Relaxed point defects in CdZn3Te4 (P-43m)

Each is one defect in a periodic cell, named by the atoms that it adds and removes. Nearby atoms may have rearranged, and its site needn't be the most stable one. Unless it was free, the lattice is the bulk crystal's, which may come from another functional.

One interstitial P atom (Cd6PTe24Zn18, charge +1), relaxed in r2SCAN+rVV10:
49
Lattice="-6.1919 -6.1919 6.1919 -6.1919 6.1919 6.1919 -6.1919 0 -12.3838" pbc="T T T"
Te -7.764 -1.587 -10.765
Te -7.743 1.638 -7.912
Cd -5.942 0.133 -6.411
Zn -9.106 -2.86 -6.304
Zn -9.285 3.015 -6.294
Cd -12.288 -6.155 -6.091
Te -10.801 -4.141 -4.665
Te -7.687 -1.383 -4.693
Te -10.764 1.595 -4.642
Zn -6.075 -2.849 -3.258
Zn -12.507 2.906 -3.173
Zn -12.528 -2.807 -3.104
Zn -9.269 0.042 -3.121
Zn -2.984 0.064 -3.06
Zn -6.119 2.991 -3.106
P -9.94 -5.007 -2.462
Te -7.73 -4.149 -1.587
Te -16.984 -1.585 -1.584
Te -10.792 -1.476 -1.595
Te -4.527 -1.508 -1.609
Te -14.125 1.556 -1.627
Te -7.759 1.588 -1.602
Te -10.936 4.115 -1.445
Cd -6.149 0.035 0.031
Cd -12.406 0.123 0
Zn -9.292 -2.824 0.137
Zn -9.203 2.935 0.141
Te -13.85 -1.797 1.459
Te -10.638 -4.561 1.592
Te -4.569 1.677 1.614
Te -7.793 4.624 1.584
Te -7.767 -1.453 1.724
Te -10.788 1.571 1.712
Zn -3.076 0.05 3.032
Zn -6.192 -3.049 3.098
Zn -15.504 -0.901 3.116
Zn -6.194 3.149 3.086
Zn -9.304 0.037 3.236
Te -4.56 -1.538 4.525
Te -10.823 -1.614 4.584
Te -7.802 1.694 4.596
Te -7.719 -4.531 4.661
Cd -12.483 0.036 6.077
Cd -6.19 0.03 6.125
Zn -9.299 -3.052 6.191
Zn -9.277 3.165 6.187
Te -7.913 -1.433 7.741
Te -10.877 1.683 7.701
Zn -9.474 0.056 9.231

One interstitial P atom (Cd6PTe24Zn18, charge -2, atomic moments summing to 0.6 μB), relaxed in r2SCAN+rVV10:
49
Lattice="-6.1919 -6.1919 6.1919 -6.1919 6.1919 6.1919 -6.1919 0 -12.3838" pbc="T T T"
Te -7.784 1.606 -7.89
Te -10.738 -1.546 -7.791
Zn -9.529 3.183 -6.719
Zn -9.184 -3.027 -6.204
Cd -12.349 0.049 -6.142
Cd -6.235 0.104 -6.114
Te -10.7 1.788 -4.715
Te -10.666 -4.452 -4.501
Te -13.941 -1.553 -4.503
Te -7.811 -1.518 -4.497
Zn -12.242 3.407 -3.266
Zn -6.186 -3.076 -3.075
Zn -12.303 -3.026 -3.062
Zn -9.383 0.096 -3.107
Zn -3.018 0.034 -3.036
Zn -15.319 -0.038 -2.762
Zn -6.108 3.058 -2.767
Te -13.74 2.01 -1.714
Te -4.534 -1.631 -1.622
Te -10.777 4.805 -1.611
Te -10.843 -1.48 -1.505
Te -7.889 1.559 -1.494
Te -7.722 -4.452 -1.41
P -15.359 -0.765 -0.531
Cd -17.985 -0.128 -0.154
Zn -9.547 3.073 -0.071
Cd -6.253 -0.153 -0.04
Cd -12.799 -0.071 0.015
Zn -9.35 -2.995 0.088
Te -1.483 -1.447 1.376
Te -4.599 1.46 1.488
Te -8.022 4.539 1.464
Te -10.949 1.53 1.574
Te -10.777 -4.535 1.734
Te -7.83 -1.604 1.723
Te -13.877 -1.672 2.071
Zn -6.647 2.669 2.724
Zn -3.026 -0.05 3.008
Zn -9.477 -0.055 3.113
Zn -6.155 -3.104 3.155
Zn -15.306 0.162 3.21
Te -5.107 4.318 3.868
Te -7.964 1.463 4.603
Te -7.639 -4.646 4.686
Te -10.698 -1.648 4.813
Zn -9.263 3.101 6.248
Zn -9.131 -3.152 6.294
Cd -12.334 0.009 6.378
Te -10.655 1.612 7.942

One interstitial P atom (Cd6PTe24Zn18, atomic moments summing to 0.6 μB), loosely relaxed in r2SCAN+rVV10:
49
Lattice="-6.1919 -6.1919 6.1919 -6.1919 6.1919 6.1919 -6.1919 0 -12.3838" pbc="T T T"
Te -7.755 -1.493 -10.816
Te -7.759 1.688 -7.839
Zn -9.514 -2.853 -6.327
Cd -6.286 0.019 -6.163
Zn -9.262 3.148 -6.194
P -11.39 -3.727 -5.113
Te -7.911 -1.609 -4.58
Te -10.767 1.664 -4.592
Zn -12.402 -2.986 -3.156
Zn -6.253 -3.081 -3.104
Zn -9.322 0.037 -3.074
Zn -3.086 -0.019 -3.095
Zn -12.39 3.143 -3.132
Zn -6.051 2.942 -2.987
Te -10.827 -1.555 -1.598
Te -4.62 -1.581 -1.623
Te -7.824 1.607 -1.56
Te -14.04 1.768 -1.61
Te -7.801 -4.548 -1.521
Te -10.838 4.467 -1.418
Zn -9.352 -3.042 0.013
Cd -12.494 0.047 -0.004
Cd -6.189 0.018 0.019
Zn -9.287 3.028 0.132
Te -16.068 0.598 1.37
Te -4.575 1.707 1.528
Te -10.743 -4.642 1.59
Te -7.872 -1.531 1.588
Te -7.776 4.591 1.629
Te -13.792 -1.8 1.692
Te -10.846 1.587 1.661
Zn -6.235 -2.975 3.049
Zn -3.044 0.169 2.985
Zn -9.316 0.046 3.135
Zn -6.163 3.106 3.098
Zn -15.217 -0.39 3.561
Te -4.646 -1.338 4.384
Te -7.869 -4.466 4.512
Te -10.792 -1.555 4.605
Te -7.823 1.678 4.58
Cd -6.244 -5.999 6.14
Zn -9.264 -2.956 6.2
Cd -6.224 0.071 6.199
Zn -9.278 3.186 6.186
Cd -12.352 0.048 6.263
Te -7.889 -1.426 7.841
Te -10.789 1.734 7.812
Zn -9.354 0.141 9.342
Te -10.811 -1.561 10.773

One interstitial Cl atom (Cd6ClTe24Zn18, charge +1), loosely relaxed in r2SCAN+rVV10:
49
Lattice="-6.1919 -6.1919 6.1919 -6.1919 6.1919 6.1919 -6.1919 0 -12.3838" pbc="T T T"
Zn -9.231 0.047 -9.31
Te -7.757 1.675 -7.87
Zn -8.885 -2.952 -6.305
Cd -6.13 0.046 -6.301
Zn -9.252 3.097 -6.21
Te -11.134 -3.816 -5.337
Te -7.671 -1.512 -4.563
Te -10.724 1.607 -4.624
Te -13.956 4.596 -4.557
Cl -10.988 -5.671 -3.628
Zn -12.57 -2.792 -3.174
Zn -3.158 -0.046 -3.165
Zn -9.276 0.009 -3.106
Zn -12.278 3.099 -3.121
Zn -6.154 3.058 -3.104
Te -10.762 -1.633 -1.677
Te -13.906 1.586 -1.688
Te -7.784 -4.559 -1.619
Te -16.952 -1.567 -1.565
Te -4.564 -1.619 -1.597
Te -7.762 1.58 -1.619
Te -10.712 4.372 -1.414
Cd -0.194 -0.011 -0.2
Zn -9.299 -3.102 -0.011
Cd -12.324 -0.012 -0.028
Cd -6.172 -0.018 -0.003
Zn -9.173 2.933 0.144
Te -10.771 -4.588 1.563
Te -13.914 -1.652 1.574
Te -7.844 -1.569 1.581
Te -7.76 4.576 1.63
Te -10.771 1.538 1.665
Te -4.61 1.593 1.65
Zn -6.29 -3.06 3.075
Zn -12.329 3.089 3.092
Zn -6.172 3.117 3.144
Zn -9.293 -0.032 3.16
Zn -15.173 -0.363 3.426
Te -7.971 -4.536 4.481
Te -10.82 -1.611 4.603
Te -4.625 -1.623 4.609
Te -7.81 1.632 4.585
Zn -9.372 -3.1 6.208
Cd -12.384 0.026 6.209
Cd -6.219 0.048 6.2
Zn -9.265 3.109 6.213
Te -8.012 -1.421 7.743
Te -10.843 1.706 7.801
Zn -9.429 0.123 9.305

One interstitial Cl atom (Cd6ClTe24Zn18, atomic moments summing to 0.7 μB), relaxed in r2SCAN+rVV10:
49
Lattice="-6.1919 -6.1919 6.1919 -6.1919 6.1919 6.1919 -6.1919 0 -12.3838" pbc="T T T"
Te -7.75 1.665 -7.861
Zn -9.104 -2.865 -6.365
Cd -6.137 -0.013 -6.316
Zn -9.254 3.071 -6.204
Te -11.3 -3.72 -5.332
Te -7.734 -1.546 -4.586
Te -10.748 1.606 -4.61
Te -13.924 4.593 -4.593
Cl -11.025 -5.863 -3.533
Zn -3.144 -0.019 -3.158
Zn -12.519 -2.861 -3.15
Zn -9.274 0.01 -3.108
Zn -6.143 3.042 -3.113
Zn -12.297 3.093 -3.078
Te -7.818 -4.587 -1.623
Te -16.94 -1.569 -1.562
Te -10.775 -1.594 -1.644
Te -4.562 -1.629 -1.615
Te -13.975 1.626 -1.635
Te -7.749 1.566 -1.608
Te -10.698 4.255 -1.312
Zn -9.305 -3.091 -0.022
Cd -12.375 0.009 -0.014
Cd -6.141 -0.024 0.002
Zn -9.155 2.861 0.215
Te -10.779 -4.606 1.541
Te -13.923 -1.673 1.594
Te -7.838 -1.564 1.572
Te -4.579 1.679 1.559
Te -7.757 4.574 1.641
Te -10.79 1.505 1.713
Zn -3.017 0.122 2.957
Zn -6.243 -3.014 3.08
Zn -12.377 3.088 3.092
Zn -6.148 3.119 3.137
Zn -9.271 -0.034 3.175
Zn -15.242 -0.433 3.457
Te -4.541 -1.44 4.409
Te -7.909 -4.543 4.469
Te -10.811 -1.608 4.589
Te -7.78 1.626 4.587
Cd -6.269 -6.147 6.084
Zn -9.286 -3.039 6.163
Cd -12.388 0.023 6.201
Cd -6.169 -0.008 6.168
Zn -9.243 3.115 6.208
Te -7.977 -1.397 7.778
Te -10.84 1.708 7.784
Zn -9.421 0.135 9.307

One interstitial Cl atom (Cd12ClTe48Zn36, charge -1), relaxed in r2SCAN+rVV10:
97
Lattice="6.1919 12.3838 6.1919 6.1919 6.1919 -12.3838 -6.1919 12.3838 -6.1919" pbc="T T T"
Te 1.409 20.208 -16.926
Zn 0.034 15.487 -15.461
Te 1.657 16.978 -14.028
Te 4.584 26.416 -13.949
Te 4.546 20.217 -13.789
Zn 3.108 9.282 -12.393
Cd 0.015 12.394 -12.382
Zn -3.088 15.486 -12.367
Zn 3.11 15.482 -12.421
Cd 0.042 18.572 -12.424
Cd 6.21 18.563 -12.348
Zn 3.052 21.708 -12.282
Te 4.565 10.803 -10.792
Te 1.639 14.006 -10.806
Te 7.773 14.02 -10.777
Te -1.586 16.993 -10.805
Te 4.573 16.958 -10.771
Te 7.78 26.343 -10.777
Te 1.578 20.169 -10.734
Te 4.579 23.197 -10.733
Zn 3.101 6.181 -9.276
Zn 3.082 12.387 -9.304
Zn 0.02 15.49 -9.348
Zn 6.175 15.483 -9.295
Zn 3.082 18.551 -9.281
Zn 6.194 21.666 -9.295
Zn 6.099 9.328 -9.243
Zn 9.252 12.47 -9.241
Zn 3.097 24.792 -9.247
Te -1.569 13.972 -7.964
Te 4.556 7.791 -7.766
Te 1.638 10.736 -7.825
Te 7.793 10.781 -7.786
Te 4.594 13.983 -7.822
Te 1.604 16.95 -7.78
Te 7.797 16.962 -7.801
Te 4.585 20.17 -7.821
Te 1.602 23.156 -7.789
Te 7.8 23.152 -7.803
Te 4.592 26.396 -7.783
Cd -0.003 6.198 -6.184
Zn 3.083 9.269 -6.168
Cd 0.041 12.36 -6.218
Cd 6.181 12.387 -6.189
Zn 3.162 15.488 -6.191
Zn 9.274 15.492 -6.158
Cd 0.022 18.624 -6.206
Cd 6.21 18.596 -6.201
Cd 12.349 18.558 -6.207
Zn 3.107 21.654 -6.208
Zn -3.017 15.397 -6.085
Cl -1.523 13.912 -4.661
Te 1.629 7.765 -4.567
Te -1.577 10.613 -4.607
Te 4.605 10.752 -4.584
Te 1.782 13.968 -4.6
Te 7.787 13.987 -4.567
Te 4.619 16.99 -4.585
Te 10.775 16.954 -4.562
Te 1.633 20.195 -4.573
Te 7.826 20.177 -4.59
Te 4.606 23.13 -4.621
Te -1.631 17.172 -4.549
Zn -3.023 12.468 -3.164
Zn -0.098 15.395 -3.172
Zn 0.029 3.112 -3.076
Zn 3.101 6.149 -3.086
Zn 0.012 9.226 -3.09
Zn 6.179 9.275 -3.078
Zn 3.162 12.37 -3.082
Zn 6.186 15.479 -3.082
Zn 3.085 18.542 -3.086
Zn 0.018 21.677 -3.077
Zn 6.203 21.654 -3.108
Zn 3.118 24.747 -3.146
Te 1.661 4.536 -1.584
Te -1.598 7.761 -1.596
Te 4.563 7.805 -1.614
Te 1.601 10.783 -1.622
Te 4.594 14.001 -1.58
Te 1.582 16.929 -1.645
Te 7.798 16.964 -1.598
Te 4.589 20.156 -1.64
Te 1.636 23.166 -1.595
Cd 0.043 6.158 -0.009
Zn 3.078 9.29 -0.007
Cd 6.193 12.385 0.016
Zn 3.076 15.5 -0.012
Cd 0.002 18.542 -0.026
Zn 3.103 21.607 -0.005
Te 4.588 10.759 1.607
Te 1.628 13.993 1.618
Te 7.8 13.994 1.607
Te 4.591 16.955 1.607
Zn 3.101 12.371 3.092
Zn 3.103 18.563 3.087
Te 4.581 13.991 4.56

One interstitial F atom (Cd6FTe24Zn18, charge +1), loosely relaxed in r2SCAN+rVV10:
49
Lattice="-6.1919 -6.1919 6.1919 -6.1919 6.1919 6.1919 -6.1919 0 -12.3838" pbc="T T T"
Te -7.809 1.594 -7.871
Zn -9.626 2.878 -6.542
Zn -9.301 -3.064 -6.227
Cd -6.21 0.001 -6.234
Te -10.751 -4.574 -4.61
Te -7.817 -1.583 -4.62
Te -10.805 1.615 -4.596
Zn -12.419 -3.093 -3.165
Zn -6.194 -3.002 -3.108
Zn -9.319 -0.019 -3.14
Zn -3.076 0.019 -3.1
Zn -12.432 3.099 -3.126
Zn -6.137 2.855 -3.013
Te -10.785 4.616 -1.682
Te -10.825 -1.607 -1.64
Te -4.572 -1.559 -1.619
Te -14.008 1.598 -1.6
Te -7.871 1.565 -1.589
Te -7.775 -4.407 -1.514
Zn -9.282 3.202 -0.059
Cd -6.213 -0.018 0
Cd -12.224 0.156 -0.048
Zn -9.324 -2.971 0.054
F -14.917 -1.775 0.648
Te -7.818 4.659 1.535
Te -10.758 -4.604 1.561
Te -1.617 -1.589 1.583
Te -4.622 1.64 1.563
Te -10.714 1.757 1.614
Te -7.823 -1.553 1.652
Te -13.55 -1.249 2.081
Zn -3.13 0.01 3.027
Zn -6.284 3.107 2.983
Zn -6.202 -3.072 3.093
Zn -9.287 0.089 3.084
Zn -15.498 0.21 3.276
Te -10.856 -1.528 4.508
Te -7.813 -4.543 4.574
Te -4.592 -1.579 4.558
Te -7.8 1.647 4.575
Zn -9.333 -3.081 6.148
Cd -6.202 -6.175 6.183
Cd -6.218 -0.007 6.169
Cd -12.368 0.097 6.212
Zn -9.283 3.132 6.163
Te -7.851 -1.596 7.762
Te -10.752 1.674 7.802
Zn -9.301 0.016 9.259
Te -10.912 -1.563 10.625

One interstitial F atom (Cd6FTe24Zn18, atomic moments summing to 0.6 μB), loosely relaxed in r2SCAN+rVV10:
49
Lattice="-6.1919 -6.1919 6.1919 -6.1919 6.1919 6.1919 -6.1919 0 -12.3838" pbc="T T T"
Te -7.814 1.588 -7.863
Zn -9.596 2.953 -6.545
Zn -9.299 -3.085 -6.204
Cd -6.209 0.025 -6.197
Te -10.772 -4.58 -4.603
Te -13.974 -1.591 -4.574
Te -7.812 -1.594 -4.606
Te -10.789 1.63 -4.615
Zn -12.378 -3.094 -3.108
Zn -6.199 -3.068 -3.111
Zn -9.308 0.002 -3.14
Zn -3.088 0.044 -3.112
Zn -12.425 3.093 -3.135
Zn -6.089 3.017 -2.945
Te -10.822 4.619 -1.661
Te -10.801 -1.578 -1.616
Te -4.584 -1.566 -1.647
Te -14.027 1.61 -1.624
Te -7.848 1.608 -1.612
Te -7.819 -4.424 -1.512
Zn -9.311 3.18 -0.062
Cd -18.534 -0.025 -0.033
Cd -6.22 -0.003 -0.034
Cd -12.348 0.087 -0.041
Zn -9.315 -2.969 0.07
F -15.07 -1.661 0.449
Te -7.851 4.669 1.505
Te -10.786 -4.552 1.598
Te -1.611 -1.594 1.565
Te -4.605 1.6 1.573
Te -10.733 1.703 1.588
Te -7.805 -1.542 1.656
Te -13.514 -1.165 2.16
Zn -6.325 3.091 2.922
Zn -3.113 -0.018 3.047
Zn -6.2 -3.084 3.092
Zn -9.313 0.059 3.108
Zn -15.51 0.144 3.217
Te -4.769 4.601 4.344
Te -7.785 -4.571 4.588
Te -4.591 -1.596 4.572
Te -7.809 1.648 4.563
Te -10.696 -1.588 4.662
Zn -9.24 -3.107 6.237
Cd -6.212 0.01 6.165
Cd -12.365 0.07 6.157
Zn -9.296 3.137 6.151
Te -10.765 1.667 7.78
Zn -9.314 0.008 9.25

One interstitial F atom (Cd12FTe48Zn36, charge -1), relaxed in r2SCAN+rVV10:
97
Lattice="6.1919 12.3838 6.1919 6.1919 6.1919 -12.3838 -6.1919 12.3838 -6.1919" pbc="T T T"
Te 1.41 20.206 -16.94
Zn 0.067 15.536 -15.438
Te 1.732 17.049 -14.099
Te 4.596 13.963 -13.97
Te 4.589 26.404 -13.973
Te 4.594 20.242 -13.909
Cd 0.064 18.539 -12.467
Zn 3.106 9.287 -12.384
Cd 0.008 12.403 -12.384
Zn -3.074 15.489 -12.375
Zn 3.079 15.518 -12.447
Zn 3.084 21.702 -12.338
Te 4.563 10.817 -10.785
Te 1.63 14.019 -10.808
Te 7.787 13.997 -10.783
Te -1.583 17.003 -10.81
Te 4.583 16.967 -10.791
Te 1.588 20.181 -10.776
Te 4.588 23.189 -10.756
Te 7.795 26.368 -10.767
Zn 3.102 6.19 -9.281
Zn 0.027 9.31 -9.263
Zn 3.059 12.388 -9.288
Zn 9.279 12.428 -9.265
Zn 0.014 15.5 -9.344
Zn 6.184 15.483 -9.305
Zn 3.092 18.569 -9.309
Zn 6.2 21.675 -9.297
Zn 3.108 24.791 -9.258
Zn 6.104 9.342 -9.238
Te -1.582 13.981 -7.926
Te 4.553 7.806 -7.763
Te 1.587 10.815 -7.765
Te 7.794 10.792 -7.79
Te 4.579 13.996 -7.818
Te 1.607 16.969 -7.804
Te 7.793 16.971 -7.801
Te 4.587 20.178 -7.823
Te 1.607 23.16 -7.799
Te 7.802 23.161 -7.8
Te 4.605 26.407 -7.801
Cd 0.003 6.205 -6.186
Zn 3.054 9.295 -6.182
Cd 6.176 12.397 -6.192
Zn 3.108 15.478 -6.198
Zn 9.274 15.485 -6.175
Cd 0.009 18.601 -6.208
Cd 6.203 18.6 -6.19
Cd 12.334 18.555 -6.227
Zn 3.109 21.664 -6.208
Cd -0.084 12.457 -6.134
Zn -2.853 15.182 -5.921
F -1.688 13.853 -4.709
Te 1.628 7.769 -4.561
Te -1.573 10.658 -4.61
Te 4.581 10.774 -4.59
Te 1.65 14.005 -4.584
Te 7.792 13.987 -4.574
Te 4.597 16.976 -4.599
Te 10.771 16.952 -4.572
Te 1.623 20.192 -4.587
Te 7.812 20.192 -4.576
Te 4.602 23.143 -4.608
Te -1.59 17.061 -4.549
Zn -2.854 12.642 -3.383
Zn 3.079 6.129 -3.061
Zn -3.078 6.19 -3.099
Zn 0.008 9.233 -3.087
Zn 6.182 9.284 -3.1
Zn 3.097 12.383 -3.105
Zn -0.049 15.451 -3.135
Zn 6.184 15.481 -3.093
Zn 3.094 18.558 -3.097
Zn 0.013 21.681 -3.096
Zn 3.099 24.761 -3.145
Zn 0.063 3.153 -3.045
Te 4.574 7.804 -1.618
Te 1.601 10.774 -1.617
Te 4.577 13.995 -1.608
Te 1.61 16.958 -1.617
Te 7.797 16.965 -1.605
Te 4.593 20.17 -1.637
Te 1.627 23.167 -1.606
Te 1.732 4.483 -1.528
Cd 0.065 6.126 -0.052
Zn 3.091 9.285 -0.006
Cd 0.004 12.388 0.001
Cd 6.195 12.397 -0.004
Zn 3.102 15.502 0.002
Cd 0.015 18.571 -0.012
Zn 3.102 21.628 -0.012
Te 4.591 10.775 1.598
Te 1.618 13.996 1.604
Te 7.794 14.007 1.596
Te 4.608 16.966 1.618
Zn 3.095 12.378 3.087
Te 4.575 14.006 4.551

One interstitial O atom (Cd6OTe24Zn18, charge +1, atomic moments summing to 0.7 μB), loosely relaxed in r2SCAN+rVV10:
49
Lattice="-6.1919 -6.1919 6.1919 -6.1919 6.1919 6.1919 -6.1919 0 -12.3838" pbc="T T T"
Te -7.828 1.567 -7.788
Te -10.774 4.571 -7.798
Zn -9.523 -3.152 -6.389
Cd -6.12 -0.007 -6.201
Zn -9.297 3.093 -6.192
Te -8.209 -1.364 -4.868
Te -10.739 -4.586 -4.552
Te -10.86 1.661 -4.597
O -7.595 -2.928 -3.936
Zn -12.397 -3.135 -3.092
Zn -15.457 -0.04 -3.085
Zn -3.091 -0.028 -3.083
Zn -12.461 3.132 -3.081
Zn -6.214 3.066 -3.102
Zn -9.489 0.116 -3.004
Te -10.8 -1.651 -1.594
Te -4.581 -1.62 -1.595
Te -14.006 1.614 -1.587
Te -7.816 1.579 -1.617
Te -10.774 4.544 -1.611
Zn -9.301 -3.145 0.002
Cd -18.535 -0.01 0.034
Cd -12.397 0.002 0.03
Cd -6.212 -0.035 0.001
Zn -9.278 3.074 0.005
Te -10.781 -4.61 1.637
Te -7.813 -1.659 1.577
Te -13.993 -1.633 1.61
Te -1.633 -1.597 1.592
Te -10.695 1.528 1.598
Te -4.604 1.61 1.579
Te -7.818 4.539 1.633
Zn -6.242 -3.185 3.02
Zn -9.242 -0.056 3.103
Zn -15.441 -0.023 3.113
Zn -3.12 0.003 3.056
Zn -6.186 3.062 3.118
Zn -12.216 2.873 3.255
Te -4.713 -1.583 4.443
Te -7.781 -4.636 4.587
Te -10.761 -1.659 4.561
Te -7.801 1.581 4.592
Te -13.985 1.485 4.705
Zn -9.272 -3.138 6.164
Cd -6.216 -0.04 6.205
Zn -9.28 3.079 6.18
Cd -12.307 -0.121 6.269
Te -7.804 -1.659 7.803
Te -10.735 1.575 7.8

One interstitial O atom (Cd12OTe48Zn36, charge -2), relaxed in r2SCAN+rVV10:
97
Lattice="6.1919 12.3838 6.1919 6.1919 6.1919 -12.3838 -6.1919 12.3838 -6.1919" pbc="T T T"
Te 1.42 20.205 -16.927
Zn 0.061 15.524 -15.425
Te 1.729 17.038 -14.108
Te 4.595 13.947 -13.958
Te 4.593 26.406 -13.947
Te 4.562 20.218 -13.788
Zn 3.064 15.519 -12.455
Cd 0.078 18.53 -12.479
Zn 3.128 9.296 -12.367
Cd 0.01 12.395 -12.381
Zn -3.074 15.488 -12.348
Cd 6.226 18.565 -12.337
Zn 3.052 21.713 -12.286
Te 4.571 10.826 -10.771
Te 1.644 14.009 -10.806
Te 7.769 14.005 -10.786
Te -1.575 17.019 -10.814
Te 4.573 16.958 -10.779
Te 7.753 26.333 -10.779
Te 1.573 20.163 -10.75
Te 4.592 23.197 -10.743
Zn 0.022 15.505 -9.366
Zn 3.113 6.203 -9.254
Zn 0.024 9.322 -9.251
Zn 3.05 12.372 -9.262
Zn 6.184 15.489 -9.306
Zn 3.092 18.561 -9.294
Zn 6.203 21.668 -9.299
Zn 6.112 9.339 -9.238
Zn 9.256 12.462 -9.241
Zn 3.107 24.783 -9.249
Te -1.568 13.976 -7.977
Te 7.793 10.795 -7.774
Te 4.6 13.992 -7.826
Te 1.608 16.964 -7.796
Te 7.805 16.967 -7.796
Te 4.59 20.174 -7.819
Te 1.601 23.146 -7.797
Te 7.807 23.153 -7.794
Te 4.591 26.402 -7.785
Te 4.558 7.819 -7.747
Te 1.536 10.849 -7.729
Cd -0.01 6.215 -6.181
Zn 3.034 9.319 -6.193
Cd 6.181 12.401 -6.176
Zn 3.17 15.51 -6.213
Zn 9.292 15.497 -6.152
Cd 0.031 18.632 -6.21
Cd 6.229 18.616 -6.188
Cd 12.35 18.56 -6.217
Zn 3.105 21.652 -6.205
Cd -0.145 12.533 -6.03
Zn -2.648 15.026 -5.776
O -1.498 13.865 -4.663
Te 1.634 7.773 -4.56
Te -1.582 10.581 -4.61
Te 4.597 10.756 -4.584
Te 1.803 13.977 -4.612
Te 7.799 13.994 -4.56
Te 4.632 16.996 -4.59
Te 10.775 16.967 -4.552
Te -1.621 17.158 -4.56
Te 1.645 20.186 -4.563
Te 7.825 20.206 -4.56
Te 4.597 23.135 -4.614
Zn -2.668 12.757 -3.496
Zn -0.384 15.048 -3.52
Zn 0.059 3.176 -3.053
Zn 3.047 6.109 -3.059
Zn -3.087 6.194 -3.108
Zn 0.013 9.216 -3.064
Zn 6.169 9.264 -3.084
Zn 3.164 12.372 -3.072
Zn 6.198 15.489 -3.075
Zn 0.012 21.667 -3.087
Zn 3.096 24.752 -3.147
Zn 3.066 18.498 -3.039
Te 1.53 16.851 -1.723
Te 4.551 7.796 -1.616
Te 1.612 10.78 -1.611
Te 4.604 14.007 -1.577
Te 7.806 16.973 -1.583
Te 4.581 20.16 -1.648
Te 1.625 23.159 -1.606
Te 1.732 4.463 -1.524
Cd 0.077 6.112 -0.063
Cd 0.053 18.496 -0.072
Zn 3.085 9.284 0.005
Cd 6.197 12.382 0.009
Zn 3.056 15.556 -0.047
Zn 3.074 21.589 -0.012
Te 4.588 10.767 1.613
Te 1.646 14.006 1.616
Te 7.785 13.999 1.602
Te 4.588 16.963 1.608
Zn 3.111 12.387 3.106
Te 4.589 14.015 4.563

One interstitial O atom (Cd12OTe48Zn36), loosely relaxed in r2SCAN+rVV10:
97
Lattice="6.1919 12.3838 6.1919 6.1919 6.1919 -12.3838 -6.1919 12.3838 -6.1919" pbc="T T T"
Cd 0.035 18.605 -18.535
Zn 2.899 18.352 -15.443
Te 4.576 13.975 -13.983
Te 4.574 26.376 -13.997
Te 1.451 16.802 -13.932
Te 4.213 19.86 -13.721
Zn 3.097 9.274 -12.372
Cd -0.002 12.386 -12.381
Cd 6.188 12.372 -12.374
Zn 3.082 15.431 -12.36
Cd -0.045 18.562 -12.368
Cd 6.166 24.755 -12.399
Zn 2.966 21.668 -12.263
Te 4.587 10.755 -10.763
Te 7.789 13.989 -10.774
Te -1.63 16.941 -10.756
Te 4.572 16.979 -10.804
Te 4.569 23.14 -10.776
Te 7.783 26.345 -10.774
Te 1.605 13.956 -10.747
Te 1.52 20.146 -10.694
Zn 0.002 9.282 -9.279
Zn 6.206 9.264 -9.282
Zn 3.086 12.344 -9.267
Zn -3.092 12.366 -9.266
Zn -0.01 15.458 -9.275
Zn 6.185 15.483 -9.315
Zn 3.091 18.552 -9.276
Zn 6.182 21.663 -9.278
Zn 3.058 24.73 -9.281
Zn 9.279 24.75 -9.279
Zn 6.096 27.764 -9.313
Te 4.576 7.792 -7.801
Te 1.58 10.769 -7.764
Te 7.848 10.751 -7.825
Te -1.612 13.98 -7.785
Te 4.603 13.979 -7.838
Te 1.619 16.945 -7.803
Te 7.784 16.966 -7.807
Te 4.577 20.172 -7.802
Te 10.777 20.169 -7.781
Te 1.583 23.132 -7.787
Te 7.794 23.147 -7.787
Te 4.52 26.322 -7.788
Cd 0.059 18.682 -6.289
Cd 0.002 6.195 -6.191
Zn 3.085 9.272 -6.187
Cd 6.225 12.377 -6.239
Zn -3.048 15.49 -6.151
Zn 3.137 15.457 -6.22
Zn 9.277 15.478 -6.201
Cd 6.199 18.583 -6.188
Zn 3.109 21.671 -6.185
Cd -0.014 12.408 -6.138
Te -1.557 17.102 -4.712
Te 1.605 7.787 -4.569
Te -1.629 10.766 -4.554
Te 4.596 10.787 -4.628
Te 1.682 13.991 -4.613
Te 7.801 13.978 -4.591
Te 4.595 16.962 -4.593
Te 10.77 16.961 -4.596
Te 1.632 20.197 -4.568
Te 7.803 20.176 -4.569
Te 4.593 23.158 -4.577
Te -4.526 13.978 -4.531
Zn 0.154 15.658 -3.262
Zn -0.005 3.083 -3.075
Zn 3.067 6.156 -3.077
Zn -0.015 9.269 -3.089
Zn 6.13 9.309 -3.078
Zn 3.134 12.385 -3.116
Zn 6.196 15.47 -3.104
Zn -3.06 18.565 -3.139
Zn 3.123 18.573 -3.096
Zn 9.284 18.553 -3.088
Zn 0 21.666 -3.086
O -1.441 14.738 -2.834
Te 1.594 4.553 -1.578
Te 4.53 7.824 -1.635
Te 1.633 10.767 -1.641
Te 4.6 13.985 -1.606
Te 1.646 16.98 -1.584
Te 7.792 16.954 -1.598
Te 4.585 20.187 -1.599
Te 1.599 23.154 -1.588
Zn 3.084 9.278 0.016
Cd 0.105 12.364 0.015
Cd 6.201 12.384 0.015
Zn 3.135 15.478 0.011
Zn 9.264 15.46 0.018
Zn 3.086 21.659 0.016
Te 4.587 10.769 1.609
Te 1.637 14.008 1.628
Te 7.795 13.975 1.637
Te 4.6 16.968 1.622
Zn 3.113 12.369 3.113
